Relaxed point defects in Sm2SeS2 (Immm)

Each is one defect in a periodic cell, named by the atoms that it adds and removes. Nearby atoms may have rearranged, and its site needn't be the most stable one. Unless it was free, the lattice is the bulk crystal's, which may come from another functional.

Se in place of one Sm atom (S20Se11Sm19, charge +1), loosely relaxed in r2SCAN:
50
Lattice="-4.1403 10.9436 0 -6.2105 -8.2077 -6.5617 -10.3508 -2.7359 6.5617" pbc="T T T"
Sm -10.361 -2.77 -4.57
Sm -6.221 -2.725 -4.556
Se -10.352 2.696 -4.213
S -6.233 -5.609 -3.982
S -10.331 -5.466 -3.965
S -10.363 0.172 -3.967
S -6.236 -0.007 -3.932
S -12.366 -2.717 -2.664
S -8.303 -2.729 -2.692
S -4.199 -2.74 -2.66
S -12.168 2.738 -2.709
S -8.573 2.731 -2.699
S -12.379 -8.195 -2.629
Sm -12.42 -5.474 -2.103
Sm -8.276 -5.409 -2.081
Sm -8.29 -0.058 -2.064
Sm -16.597 0.016 -2.056
Sm -4.133 0.006 -2.067
Sm -8.315 5.544 -2.094
Sm -12.425 -0.054 -2.048
Se -10.341 -5.535 -0.022
Se -14.493 -5.438 -0.025
Se -10.352 -0.061 0.012
Se -2.071 -0.088 0.05
Se -14.492 0.064 0.011
Se -6.236 0.08 -0.004
Se -6.246 5.402 -0.032
Se -10.366 5.537 -0.003
Se -18.674 -0.028 0.069
Sm -16.599 -0.01 2.025
Sm -4.125 0.001 2.02
Sm -12.428 -5.473 2.072
Sm -12.428 -0.016 2.124
Sm -8.289 -0.004 2.125
Sm -12.435 5.486 2.108
Sm -8.3 5.498 2.09
S -12.428 -2.747 2.648
S -16.616 2.717 2.609
S -12.431 2.735 2.592
S -8.274 2.754 2.599
S -8.306 -2.728 2.658
S -8.279 8.238 2.667
S -14.549 -0.012 3.933
S -14.518 5.465 3.938
S -10.352 5.485 3.948
S -10.359 0.002 3.97
Sm -14.514 2.731 4.427
Sm -10.354 2.746 4.439
Sm -10.367 -2.742 4.556
Se -12.437 2.754 6.52

Se in place of one Sm atom (S20Se11Sm19, charge -1), loosely relaxed in r2SCAN:
50
Lattice="-4.1403 10.9436 0 -6.2105 -8.2077 -6.5617 -10.3508 -2.7359 6.5617" pbc="T T T"
Se -8.29 -2.754 -6.548
Se -10.35 2.739 -4.479
Sm -10.356 -2.851 -4.436
Sm -6.217 -2.633 -4.434
S -10.318 -5.576 -3.879
S -10.376 -0.296 -3.856
S -6.259 0.105 -3.92
S -6.196 -5.182 -3.833
S -12.064 2.693 -2.914
S -8.64 2.788 -2.904
S -12.367 -8.258 -2.667
S -12.466 -2.842 -2.56
S -4.095 -2.639 -2.587
S -8.286 -2.735 -2.526
Sm -12.406 -5.554 -2.058
Sm -8.201 -5.437 -2.103
Sm -12.37 -0.118 -2.121
Sm -16.555 -0.024 -2.101
Sm -8.359 -0.025 -2.124
Sm -4.143 0.08 -2.089
Sm -8.329 5.595 -2.106
Se -18.577 0.004 -0.071
Se -2.117 -0.003 -0.061
Se -10.325 -5.557 0.013
Se -14.482 -5.451 0.017
Se -14.478 0.077 -0.017
Se -10.362 0.061 0.023
Se -6.231 0.075 -0.014
Se -6.236 5.336 0.002
Se -10.344 5.42 0.037
Sm -4.066 -0.052 2.002
Sm -16.641 0.063 2.004
Sm -12.413 -5.429 2.096
Sm -12.439 0.021 2.092
Sm -8.271 -0.023 2.084
Sm -8.274 5.417 2.101
Sm -12.421 5.467 2.109
S -12.406 -2.699 2.602
S -8.296 -2.747 2.603
S -12.425 2.745 2.648
S -8.282 2.696 2.645
S -16.584 2.776 2.639
S -8.241 8.169 2.603
S -10.35 -0.003 3.947
S -14.55 0.054 3.901
S -10.34 5.442 3.959
S -14.494 5.485 3.962
Sm -10.351 -2.722 4.54
Sm -10.354 2.714 4.513
Sm -14.507 2.756 4.503

Se in place of one Sm atom (S20Se11Sm19, charge -3), loosely relaxed in r2SCAN:
50
Lattice="-4.1403 10.9436 0 -6.2105 -8.2077 -6.5617 -10.3508 -2.7359 6.5617" pbc="T T T"
Sm -6.18 -2.751 -4.472
Sm -10.295 -2.725 -4.478
S -10.317 -5.49 -3.98
S -6.094 -5.369 -4.014
S -10.252 -0.13 -3.993
S -6.206 0.004 -4.022
Se -11.713 2.711 -3.294
S -12.486 -8.215 -2.672
S -12.42 -2.762 -2.653
S -8.23 -2.778 -2.604
S -4.071 -2.704 -2.643
S -8.044 2.744 -2.454
Sm -8.161 -5.547 -2.221
Sm -12.334 0.056 -2.205
Sm -8.271 0.052 -2.19
Sm -8.263 5.422 -2.208
Sm -12.38 -5.49 -2.13
Sm -16.547 0 -2.103
Sm -4.117 0.028 -2.124
S -13.305 2.72 -1.726
Se -14.461 -5.445 -0.056
Se -18.532 -0.025 -0.097
Se -10.341 0.03 -0.057
Se -2.152 0.083 -0.136
Se -10.348 -5.226 -0.027
Se -14.47 -0.253 -0.031
Se -6.184 -0.082 -0.014
Se -10.316 5.424 -0.049
Se -6.162 5.505 -0.043
Sm -16.658 -0.006 2.04
Sm -12.433 -0.017 2.009
Sm -8.259 -0.025 2.009
Sm -12.412 5.506 2.019
Sm -8.23 5.468 2.026
Sm -12.389 -5.417 2.055
Sm -4.01 -0.013 2.096
S -16.503 2.773 2.524
S -12.404 2.753 2.549
S -8.239 8.19 2.539
S -12.365 -2.708 2.58
S -8.286 -2.736 2.586
S -8.253 2.731 2.559
S -14.468 0.035 3.865
S -10.341 0.011 3.889
S -14.454 5.488 3.914
S -10.323 5.462 3.861
Sm -14.473 2.741 4.425
Sm -10.328 2.731 4.42
Sm -10.342 -2.707 4.599
Se -12.382 2.717 6.501

Se in place of one Sm atom (S20Se11Sm19, charge -2, atomic moments summing to 0.7 μB), loosely relaxed in r2SCAN:
50
Lattice="-4.1403 10.9436 0 -6.2105 -8.2077 -6.5617 -10.3508 -2.7359 6.5617" pbc="T T T"
Sm -10.339 -2.757 -4.511
Sm -6.199 -2.743 -4.468
S -10.302 -5.487 -3.957
S -10.249 -0.093 -3.975
S -6.223 0.019 -4.013
S -6.211 -5.383 -3.924
Se -11.569 2.363 -3.765
S -12.406 -8.23 -2.681
S -12.415 -2.788 -2.64
S -8.289 -2.675 -2.617
S -4.102 -2.701 -2.635
S -8.092 2.768 -2.465
Sm -12.385 -0.045 -2.176
Sm -4.133 0.04 -2.156
Sm -8.298 5.436 -2.176
Sm -12.388 -5.523 -2.118
Sm -8.201 -5.35 -2.128
Sm -16.562 -0.011 -2.086
Sm -8.246 0.111 -2.121
S -12.851 2.802 -1.971
Se -2.162 0.256 -0.162
Se -18.551 -0.028 -0.08
Se -14.471 -5.47 -0.033
Se -10.339 -5.396 -0.013
Se -14.46 -0.1 -0.037
Se -6.172 -0.06 -0.008
Se -10.339 0.013 -0.042
Se -10.331 5.501 -0.007
Se -6.188 5.511 -0.03
Sm -4.014 -0.05 2.041
Sm -12.425 -0.012 2.024
Sm -8.251 -0.033 2.034
Sm -8.258 5.445 2.043
Sm -12.409 -5.426 2.077
Sm -16.675 0.021 2.051
Sm -12.413 5.483 2.076
S -12.368 -2.713 2.582
S -8.286 -2.743 2.593
S -12.405 2.742 2.579
S -8.254 2.712 2.581
S -16.541 2.78 2.556
S -8.268 8.163 2.564
S -14.486 0.034 3.857
S -10.33 0.002 3.891
S -10.323 5.446 3.905
S -14.475 5.484 3.94
Sm -14.492 2.733 4.429
Sm -10.332 2.717 4.445
Sm -10.319 -2.711 4.583
Se -12.405 2.708 6.518

Sm in place of one S atom (S19Se10Sm21, charge +1), relaxed in r2SCAN:
50
Lattice="-4.1403 10.9436 0 -6.2105 -8.2077 -6.5617 -10.3508 -2.7359 6.5617" pbc="T T T"
Sm -10.31 -2.715 -4.551
Sm -6.187 -2.736 -4.559
Sm -10.305 2.725 -4.45
S -10.325 -5.462 -4.005
S -6.178 -5.478 -3.984
S -10.289 0.012 -3.916
S -6.194 0.025 -3.911
S -12.39 -2.755 -2.702
S -8.237 -2.719 -2.686
S -4.126 -2.725 -2.693
S -12.405 -8.188 -2.616
S -12.222 2.744 -2.304
Sm -12.429 -5.45 -2.208
Sm -8.273 -5.428 -2.164
Sm -8.217 5.563 -2.164
Sm -8.198 -0.082 -2.083
Sm -16.553 -0.012 -2.107
Sm -12.403 -0.046 -2.14
Sm -4.11 -0.009 -2.047
Se -14.497 -5.448 -0.125
Se -10.39 -5.399 -0.097
Se -6.164 5.476 -0.092
Se -10.314 5.657 -0.062
Se -10.324 -0.194 -0.001
Se -14.479 -0.099 -0.013
Se -18.614 -0.047 0.031
Se -6.148 0.005 0.046
Se -2.028 -0.01 0.066
Sm -10.484 2.739 0.091
Sm -12.424 -5.491 1.983
Sm -16.489 -0.027 2.023
Sm -12.44 -0.122 2.136
Sm -8.256 -0.018 2.133
Sm -4.073 0.009 2.149
Sm -8.257 5.537 2.057
Sm -12.478 5.557 2.065
S -12.313 2.731 2.254
S -8.454 2.759 2.255
S -16.561 2.688 2.546
S -12.412 -2.8 2.633
S -8.296 -2.719 2.6
S -8.254 8.249 2.621
S -14.5 5.448 3.882
S -10.369 5.482 3.874
S -14.477 -0.001 3.956
S -10.362 -0.015 3.959
Sm -14.477 2.736 4.405
Sm -10.345 2.738 4.374
Sm -10.33 -2.749 4.505
Se -12.394 2.802 6.446

Sm in place of one S atom (S19Se10Sm21, charge +3), relaxed in r2SCAN:
50
Lattice="-4.1403 10.9436 0 -6.2105 -8.2077 -6.5617 -10.3508 -2.7359 6.5617" pbc="T T T"
Sm -10.317 -2.685 -4.581
Sm -6.177 -2.728 -4.569
Sm -10.317 2.732 -4.46
S -10.324 -5.461 -4.023
S -6.185 -5.474 -3.989
S -10.316 0.021 -3.918
S -6.177 0.026 -3.923
S -12.407 -2.769 -2.714
S -8.252 -2.702 -2.705
S -4.132 -2.743 -2.69
S -12.402 -8.187 -2.604
S -12.204 2.738 -2.274
Sm -12.383 -5.467 -2.154
Sm -8.302 -5.373 -2.207
Sm -8.224 5.543 -2.2
Sm -12.431 -0.089 -2.13
Sm -8.195 -0.051 -2.134
Sm -4.116 -0.032 -2.056
Sm -16.548 -0.015 -2.046
Se -14.483 -5.443 -0.132
Se -10.356 -5.384 -0.089
Se -6.192 5.454 -0.093
Se -10.343 5.6 -0.063
Se -14.457 -0.124 -0.004
Se -10.33 -0.127 -0.006
Se -6.177 -0.003 0.031
Se -18.607 -0.025 0.052
Se -2.042 -0.032 0.082
Sm -10.489 2.744 0.081
Sm -12.422 -5.499 2
Sm -16.477 -0.027 2.032
Sm -8.228 5.577 2.042
Sm -12.451 -0.159 2.147
Sm -8.221 -0.068 2.138
Sm -4.129 0.022 2.083
Sm -12.488 5.587 2.076
S -12.3 2.718 2.249
S -8.446 2.751 2.234
S -16.558 2.684 2.547
S -8.256 8.263 2.626
S -12.391 -2.806 2.663
S -8.283 -2.728 2.659
S -10.339 5.493 3.85
S -10.344 -0.003 3.944
S -14.487 5.443 3.888
S -14.465 -0.005 3.964
Sm -14.502 2.732 4.415
Sm -10.341 2.755 4.387
Sm -10.34 -2.742 4.546
Se -12.399 2.809 6.438

Sm in place of one S atom (S19Se10Sm21, charge +5), loosely relaxed in r2SCAN:
50
Lattice="-4.1403 10.9436 0 -6.2105 -8.2077 -6.5617 -10.3508 -2.7359 6.5617" pbc="T T T"
Sm -6.174 -2.737 -4.653
Sm -10.448 2.718 -4.657
Sm -10.315 -2.723 -4.603
S -10.298 -5.485 -4.03
S -6.063 -5.551 -3.937
S -10.166 0.058 -3.875
S -6.287 0.08 -3.912
S -8.206 -2.845 -2.755
S -12.369 -2.774 -2.721
S -4.159 -2.601 -2.747
S -12.392 -8.173 -2.593
S -12.076 2.696 -2.301
Sm -8.273 -5.487 -2.204
Sm -12.364 -0.101 -2.163
Sm -12.332 -5.46 -2.129
Sm -16.529 -0.003 -2.092
Sm -4.172 0.072 -2.079
Sm -8.231 5.847 -2.088
Sm -8.174 -0.363 -2.039
Se -14.467 -5.403 -0.146
Se -10.317 -5.443 -0.087
Se -6.209 5.451 -0.064
Se -10.305 -0.093 0.009
Se -14.382 -0.02 -0.05
Se -6.193 0.012 0.043
Se -2.094 -0.04 0.019
Se -10.348 5.552 -0.035
Se -18.607 -0.026 0.053
Sm -10.643 2.73 0.295
Sm -16.363 -0.004 1.869
Sm -12.402 -5.503 1.968
Sm -4.171 0.011 2.084
Sm -12.502 5.621 2.117
Sm -8.236 5.569 2.085
Sm -12.422 -0.188 2.164
Sm -8.232 -0.039 2.182
S -8.513 2.757 2.202
S -12.38 2.732 2.337
S -12.414 -2.807 2.646
S -16.67 2.658 2.614
S -8.221 8.261 2.624
S -8.274 -2.704 2.652
S -14.49 0.029 3.907
S -14.522 5.447 3.894
S -10.348 5.502 3.878
S -10.352 0.001 3.969
Sm -14.541 2.743 4.425
Sm -10.343 2.766 4.412
Sm -10.348 -2.741 4.494
Se -12.413 2.743 6.43

Sm in place of one S atom (S19Se10Sm21, charge +2, atomic moments summing to 0.5 μB), relaxed in r2SCAN:
50
Lattice="-4.1403 10.9436 0 -6.2105 -8.2077 -6.5617 -10.3508 -2.7359 6.5617" pbc="T T T"
Sm -10.315 -2.701 -4.553
Sm -6.183 -2.737 -4.559
Sm -10.312 2.728 -4.455
S -10.322 -5.461 -4.008
S -6.176 -5.479 -3.984
S -10.297 0.018 -3.917
S -6.181 0.024 -3.915
S -12.402 -2.761 -2.711
S -8.241 -2.721 -2.694
S -4.128 -2.732 -2.688
S -12.404 -8.187 -2.615
S -12.227 2.737 -2.315
Sm -12.405 -5.456 -2.183
Sm -8.279 -5.42 -2.173
Sm -8.226 5.555 -2.176
Sm -12.408 -0.059 -2.127
Sm -8.196 -0.078 -2.108
Sm -16.55 -0.007 -2.076
Sm -4.112 -0.019 -2.05
Se -14.492 -5.45 -0.128
Se -10.377 -5.388 -0.09
Se -6.175 5.463 -0.092
Se -10.331 5.652 -0.058
Se -10.328 -0.177 -0.003
Se -14.474 -0.106 -0.009
Se -18.61 -0.033 0.041
Se -6.158 0.006 0.034
Se -2.035 -0.021 0.073
Sm -10.473 2.741 0.078
Sm -12.424 -5.499 1.993
Sm -16.485 -0.028 2.029
Sm -8.249 5.548 2.045
Sm -12.452 -0.151 2.126
Sm -8.239 -0.034 2.117
Sm -4.097 0.014 2.123
Sm -12.484 5.582 2.057
S -12.305 2.721 2.249
S -8.447 2.753 2.264
S -8.293 -2.721 2.637
S -16.56 2.685 2.554
S -8.258 8.253 2.629
S -12.399 -2.805 2.651
S -10.356 -0.002 3.938
S -14.486 5.447 3.88
S -10.359 5.491 3.856
S -14.465 0.002 3.956
Sm -14.496 2.737 4.416
Sm -10.348 2.755 4.384
Sm -10.336 -2.739 4.527
Se -12.399 2.8 6.445

Sm in place of one S atom (S19Se10Sm21, charge +4, atomic moments summing to 0.3 μB), relaxed in r2SCAN:
50
Lattice="-4.1403 10.9436 0 -6.2105 -8.2077 -6.5617 -10.3508 -2.7359 6.5617" pbc="T T T"
Sm -10.321 -2.703 -4.595
Sm -6.18 -2.73 -4.607
Sm -10.367 2.731 -4.534
S -10.313 -5.47 -4.024
S -6.149 -5.495 -3.98
S -10.263 0.03 -3.91
S -6.21 0.042 -3.924
S -12.393 -2.77 -2.721
S -8.237 -2.751 -2.722
S -4.144 -2.694 -2.709
S -12.395 -8.179 -2.597
S -12.148 2.723 -2.278
Sm -8.293 -5.418 -2.201
Sm -8.231 5.663 -2.168
Sm -12.364 -5.46 -2.142
Sm -8.189 -0.175 -2.109
Sm -12.403 -0.093 -2.141
Sm -16.539 -0.009 -2.064
Sm -4.132 0.007 -2.058
Se -14.478 -5.421 -0.136
Se -10.341 -5.4 -0.088
Se -6.203 5.454 -0.089
Se -10.343 5.579 -0.056
Se -14.427 -0.081 -0.017
Se -10.314 -0.112 0
Se -6.187 0.012 0.032
Se -18.605 -0.029 0.058
Se -2.053 -0.042 0.068
Sm -10.551 2.737 0.19
Sm -12.412 -5.501 1.984
Sm -16.424 -0.023 1.96
Sm -4.151 0.02 2.083
Sm -12.494 5.603 2.091
Sm -8.233 5.579 2.057
Sm -12.439 -0.178 2.158
Sm -8.223 -0.06 2.16
S -8.475 2.753 2.221
S -12.329 2.723 2.277
S -16.602 2.674 2.565
S -8.241 8.265 2.63
S -12.4 -2.811 2.663
S -8.279 -2.719 2.662
S -14.476 0.005 3.943
S -14.5 5.442 3.889
S -10.343 5.498 3.86
S -10.347 -0.001 3.955
Sm -14.519 2.735 4.416
Sm -10.341 2.762 4.401
Sm -10.342 -2.744 4.53
Se -12.408 2.771 6.432

Sm in place of one Se atom (S20Se9Sm21, charge +1, atomic moments summing to 1 μB), relaxed in r2SCAN:
50
Lattice="-4.1403 10.9436 0 -6.2105 -8.2077 -6.5617 -10.3508 -2.7359 6.5617" pbc="T T T"
Sm -10.336 -2.708 -4.543
Sm -6.206 -2.719 -4.516
Sm -10.353 2.746 -4.399
S -10.324 -5.473 -3.96
S -6.208 -5.45 -3.938
S -10.345 0.004 -3.903
S -6.205 0.023 -3.906
S -12.439 -2.74 -2.719
S -12.427 -8.177 -2.572
S -8.272 -2.705 -2.648
S -4.153 -2.693 -2.64
S -12.3 2.744 -2.331
S -8.388 2.754 -2.34
Sm -12.439 -5.429 -2.155
Sm -8.305 -5.395 -2.103
Sm -12.444 -0.042 -2.08
Sm -8.245 -0.022 -2.063
Sm -8.253 5.557 -2.108
Sm -16.573 -0.003 -2.042
Sm -4.135 0.013 -2.028
Se -14.505 -5.398 -0.081
Se -10.408 -5.324 -0.067
Se -6.15 5.548 -0.067
Se -10.357 -0.097 0.029
Sm -10.354 2.931 -0.009
Se -14.52 -0.062 0.056
Se -6.182 -0.056 0.071
Se -18.642 -0.008 0.088
Se -2.054 -0.005 0.084
Sm -12.431 -5.441 2.039
Sm -8.26 5.549 1.998
Sm -12.458 5.55 2.032
Sm -12.446 -0.036 2.142
Sm -8.268 -0.016 2.141
Sm -16.575 0.008 2.167
Sm -4.121 0.02 2.165
S -12.311 2.751 2.332
S -8.402 2.764 2.326
S -16.582 2.746 2.591
S -12.42 -2.738 2.678
S -8.286 -2.708 2.652
S -8.295 8.254 2.65
S -14.477 5.472 3.879
S -10.348 5.507 3.851
S -14.49 0.022 4.001
S -10.354 0.016 3.984
Sm -14.472 2.772 4.396
Sm -10.349 2.782 4.403
Sm -10.346 -2.734 4.519
Se -12.4 2.791 6.477

Sm in place of one Se atom (S20Se9Sm21, charge +3), relaxed in r2SCAN:
50
Lattice="-4.1403 10.9436 0 -6.2105 -8.2077 -6.5617 -10.3508 -2.7359 6.5617" pbc="T T T"
Sm -10.328 -2.683 -4.566
Sm -6.2 -2.711 -4.551
Sm -10.347 2.745 -4.387
S -10.333 -5.462 -3.984
S -6.216 -5.444 -3.908
S -10.35 0.01 -3.88
S -6.198 0.037 -3.901
S -12.44 -2.76 -2.718
S -8.271 -2.708 -2.677
S -4.156 -2.674 -2.666
S -12.424 -8.185 -2.555
S -8.433 2.767 -2.251
S -12.264 2.749 -2.246
Sm -8.228 5.608 -2.151
Sm -12.426 -5.457 -2.139
Sm -8.351 -5.362 -2.149
Sm -12.469 -0.087 -2.081
Sm -8.208 -0.056 -2.086
Sm -16.575 -0.017 -2.008
Sm -4.126 0.02 -2.012
Se -14.501 -5.392 -0.109
Se -10.379 -5.299 -0.073
Se -6.189 5.544 -0.071
Se -10.348 -0.068 0.03
Sm -10.357 2.791 -0.004
Se -14.507 -0.085 0.064
Se -6.186 -0.081 0.073
Se -18.637 -0.013 0.109
Se -2.058 -0.01 0.112
Sm -12.442 -5.434 2.023
Sm -8.226 5.604 2.03
Sm -16.551 0.003 2.137
Sm -4.145 0.028 2.137
Sm -12.504 5.589 2.062
Sm -12.46 -0.087 2.169
Sm -8.231 -0.054 2.169
S -8.425 2.779 2.248
S -12.273 2.758 2.251
S -16.593 2.745 2.586
S -12.409 -2.75 2.697
S -8.289 -2.711 2.682
S -8.287 8.273 2.665
S -10.349 5.505 3.799
S -14.483 5.473 3.875
S -14.48 0.041 3.993
S -10.345 0.021 3.976
Sm -14.496 2.776 4.416
Sm -10.355 2.779 4.386
Sm -10.353 -2.717 4.563
Se -12.408 2.803 6.453

Sm in place of one Se atom (S20Se9Sm21, charge +5), relaxed in r2SCAN:
50
Lattice="-4.1403 10.9436 0 -6.2105 -8.2077 -6.5617 -10.3508 -2.7359 6.5617" pbc="T T T"
Se -8.257 -2.929 -6.517
Sm -10.338 2.322 -4.879
Sm -6.224 -2.484 -4.562
Sm -10.296 -2.902 -4.433
S -10.299 -0.191 -4.067
S -6.262 0.087 -4.067
S -10.304 -5.536 -3.846
S -12.243 2.71 -2.889
S -8.456 2.808 -2.93
S -12.393 -8.252 -2.79
S -12.427 -2.784 -2.631
S -8.045 -2.888 -2.403
S -4.376 -2.876 -2.425
Sm -16.542 -0.03 -2.289
Sm -4.097 0.11 -2.267
Sm -12.413 -0.042 -2.206
Sm -8.332 0.137 -2.189
Sm -12.476 -5.574 -2.057
Sm -8.462 -5.7 -1.892
Sm -8.048 5.304 -1.913
Se -18.627 0.03 -0.271
Se -2.064 0.049 -0.22
Se -14.5 0.086 -0.221
Se -10.367 0.051 -0.163
Sm -6.214 -2.805 -0.095
Se -6.2 0.09 -0.132
S -10.331 5.386 -0.094
Se -14.523 -5.652 0.052
Se -10.399 -5.685 0.055
Se -6.129 5.221 0.054
Sm -12.448 -0.032 1.915
Sm -16.578 0.087 1.858
Sm -8.333 0.041 2.006
Sm -4.062 0.052 1.978
Sm -12.465 -5.544 2.118
S -8.125 -2.794 2.13
Sm -12.42 5.307 2.123
Sm -8.246 5.335 2.128
S -8.399 8.168 2.142
S -12.473 -2.803 2.441
S -12.405 2.65 2.6
S -8.281 2.683 2.612
S -16.588 2.727 2.674
S -10.367 -0.067 3.786
S -14.536 0.005 3.756
S -14.464 5.436 3.909
S -10.335 5.407 3.907
Sm -10.356 -2.755 4.235
Sm -10.356 2.646 4.463
Sm -14.429 2.679 4.472

Sm in place of one Se atom (S20Se9Sm21, charge -1), relaxed in r2SCAN:
50
Lattice="-4.1403 10.9436 0 -6.2105 -8.2077 -6.5617 -10.3508 -2.7359 6.5617" pbc="T T T"
Sm -10.326 -2.708 -4.535
Sm -6.21 -2.713 -4.516
Sm -10.349 2.766 -4.389
S -10.324 -5.475 -3.982
S -6.197 -5.441 -3.956
S -10.351 0.016 -3.926
S -6.193 0.014 -3.922
S -12.417 -2.738 -2.691
S -12.43 -8.187 -2.569
S -8.263 -2.698 -2.617
S -4.166 -2.706 -2.615
S -12.283 2.753 -2.318
S -8.398 2.765 -2.318
Sm -12.461 -5.425 -2.182
Sm -8.312 -5.388 -2.126
Sm -16.58 0.006 -2.054
Sm -12.435 -0.019 -2.067
Sm -8.261 0.006 -2.062
Sm -8.223 5.54 -2.115
Sm -4.126 0.014 -2.045
Se -14.508 -5.376 -0.075
Se -10.407 -5.375 -0.07
Se -6.127 5.522 -0.064
Se -10.339 -0.189 0.039
Sm -10.375 2.853 -0.003
Se -18.655 0.016 0.081
Se -14.541 -0.044 0.058
Se -6.176 -0.024 0.072
Se -2.049 -0.025 0.079
Sm -12.442 -5.44 2.037
Sm -8.233 5.542 2.006
Sm -12.449 -0.001 2.137
Sm -12.474 5.541 2.064
Sm -16.617 0.008 2.214
Sm -8.293 0.019 2.156
Sm -4.107 0.013 2.193
S -12.311 2.755 2.317
S -8.415 2.791 2.285
S -12.416 -2.736 2.644
S -8.291 -2.708 2.621
S -16.553 2.754 2.554
S -8.3 8.249 2.647
S -14.493 5.482 3.911
S -10.346 5.513 3.867
S -14.515 0.01 4.033
S -10.366 0.025 4.011
Sm -14.433 2.761 4.364
Sm -10.334 2.781 4.383
Sm -10.352 -2.728 4.496
Se -12.387 2.773 6.478

Sm in place of one Se atom (S20Se9Sm21, charge -3), relaxed in r2SCAN:
50
Lattice="-4.1403 10.9436 0 -6.2105 -8.2077 -6.5617 -10.3508 -2.7359 6.5617" pbc="T T T"
Sm -6.215 -2.757 -4.461
Sm -10.34 -2.738 -4.512
Sm -10.355 2.758 -4.45
S -6.202 -5.473 -4.182
S -10.423 -5.466 -4.03
S -10.351 -0.001 -3.991
S -6.185 -0.003 -3.99
S -12.417 -8.207 -2.587
S -8.262 -2.728 -2.576
S -4.186 -2.719 -2.555
S -8.302 2.714 -2.572
S -12.344 -2.739 -2.545
S -12.377 2.726 -2.542
Sm -8.186 5.482 -2.261
Sm -8.353 -5.476 -2.222
Sm -12.426 -5.472 -2.065
Sm -16.556 -0.022 -2.121
Sm -12.435 0.008 -2.144
Sm -8.264 -0.012 -2.129
Sm -4.116 -0.012 -2.118
Se -14.511 -5.474 0.003
Se -10.431 -5.466 0.001
Se -18.63 -0.001 -0.006
Se -14.487 -0.026 -0.017
Se -10.348 0.023 -0.006
Se -6.203 -0.018 -0.009
Se -2.067 0.02 0.002
Sm -10.336 5.457 -0.041
Se -6.147 5.481 -0.022
Sm -12.443 -5.474 2.104
Sm -16.587 0 2.115
Sm -12.439 0.014 2.099
Sm -8.287 0.012 2.106
Sm -4.115 0 2.135
Sm -12.497 5.463 2.174
Sm -8.214 5.48 2.24
S -16.453 2.728 2.468
S -12.369 2.725 2.541
S -8.317 8.221 2.536
S -12.388 -2.719 2.57
S -8.255 -2.714 2.56
S -8.3 2.728 2.563
S -14.517 -0.011 3.977
S -10.366 0.002 3.969
S -14.565 5.481 4.054
S -10.358 5.473 4.154
Sm -10.321 -2.738 4.433
Sm -14.462 2.745 4.443
Sm -10.342 2.755 4.454
Se -12.403 2.732 6.545

Sm in place of one Se atom (S20Se9Sm21, charge +2, atomic moments summing to 0.5 μB), relaxed in r2SCAN:
50
Lattice="-4.1403 10.9436 0 -6.2105 -8.2077 -6.5617 -10.3508 -2.7359 6.5617" pbc="T T T"
Sm -10.319 -2.694 -4.549
Sm -6.203 -2.73 -4.524
Sm -10.347 2.742 -4.392
S -10.329 -5.469 -3.968
S -6.212 -5.456 -3.877
S -10.346 0.005 -3.881
S -6.203 0.025 -3.896
S -12.437 -2.752 -2.72
S -12.43 -8.189 -2.566
S -8.269 -2.706 -2.646
S -4.156 -2.685 -2.642
S -12.282 2.747 -2.294
S -8.414 2.763 -2.296
Sm -12.436 -5.446 -2.148
Sm -8.348 -5.378 -2.099
Sm -12.461 -0.067 -2.075
Sm -8.223 -0.039 -2.066
Sm -8.221 5.582 -2.1
Sm -16.576 -0.025 -2.038
Sm -4.125 0.017 -2.021
Se -14.513 -5.394 -0.092
Se -10.433 -5.293 -0.068
Se -6.13 5.561 -0.067
Se -10.353 -0.047 0.028
Sm -10.355 2.893 -0.007
Se -14.521 -0.083 0.058
Se -6.177 -0.07 0.071
Se -18.639 -0.018 0.092
Se -2.054 -0.006 0.099
Sm -12.448 -5.445 2.033
Sm -12.507 5.57 2.016
Sm -8.217 5.578 1.99
Sm -12.455 -0.064 2.149
Sm -16.565 0.001 2.146
Sm -8.248 -0.034 2.149
Sm -4.135 0.027 2.149
S -12.288 2.754 2.288
S -8.413 2.777 2.29
S -16.585 2.738 2.596
S -12.415 -2.747 2.684
S -8.293 -2.709 2.657
S -8.283 8.266 2.655
S -10.351 5.498 3.77
S -14.481 5.474 3.868
S -14.484 0.034 3.988
S -10.349 0.016 3.972
Sm -14.478 2.776 4.411
Sm -10.354 2.779 4.392
Sm -10.353 -2.725 4.539
Se -12.394 2.787 6.469

Sm in place of one Se atom (S20Se9Sm21, charge +4, atomic moments summing to 0.5 μB), relaxed in r2SCAN:
50
Lattice="-4.1403 10.9436 0 -6.2105 -8.2077 -6.5617 -10.3508 -2.7359 6.5617" pbc="T T T"
Se -8.26 -2.913 -6.52
Sm -10.328 2.327 -4.867
Sm -6.216 -2.493 -4.551
Sm -10.292 -2.903 -4.425
S -10.298 -0.191 -4.062
S -6.263 0.083 -4.067
S -10.308 -5.538 -3.848
S -12.245 2.71 -2.889
S -8.45 2.808 -2.908
S -12.396 -8.252 -2.798
S -12.441 -2.783 -2.643
S -8.052 -2.892 -2.417
S -4.357 -2.86 -2.438
Sm -16.543 -0.034 -2.296
Sm -4.093 0.092 -2.267
Sm -12.431 -0.042 -2.222
Sm -8.326 0.125 -2.176
Sm -12.476 -5.57 -2.062
Sm -8.46 -5.701 -1.876
Sm -8.078 5.337 -1.877
Se -18.617 0.044 -0.26
Se -2.048 0.048 -0.225
Se -14.501 0.076 -0.212
Se -10.381 0.077 -0.168
Sm -6.158 -2.824 -0.101
Se -6.18 0.103 -0.133
S -10.391 5.357 -0.073
Se -14.533 -5.668 0.041
Se -10.422 -5.675 0.06
Se -6.114 5.171 0.054
Sm -12.449 -0.027 1.923
Sm -16.583 0.091 1.875
Sm -8.324 0.023 1.98
Sm -4.059 0.055 1.967
Sm -12.476 -5.546 2.128
S -8.125 -2.788 2.142
Sm -12.42 5.325 2.098
Sm -8.263 5.343 2.091
S -8.374 8.17 2.163
S -12.455 -2.797 2.431
S -12.414 2.656 2.597
S -8.283 2.682 2.603
S -16.605 2.722 2.683
S -10.361 -0.06 3.783
S -14.533 0.002 3.764
S -14.476 5.437 3.92
S -10.332 5.405 3.905
Sm -10.329 -2.758 4.218
Sm -10.352 2.65 4.454
Sm -14.438 2.685 4.467
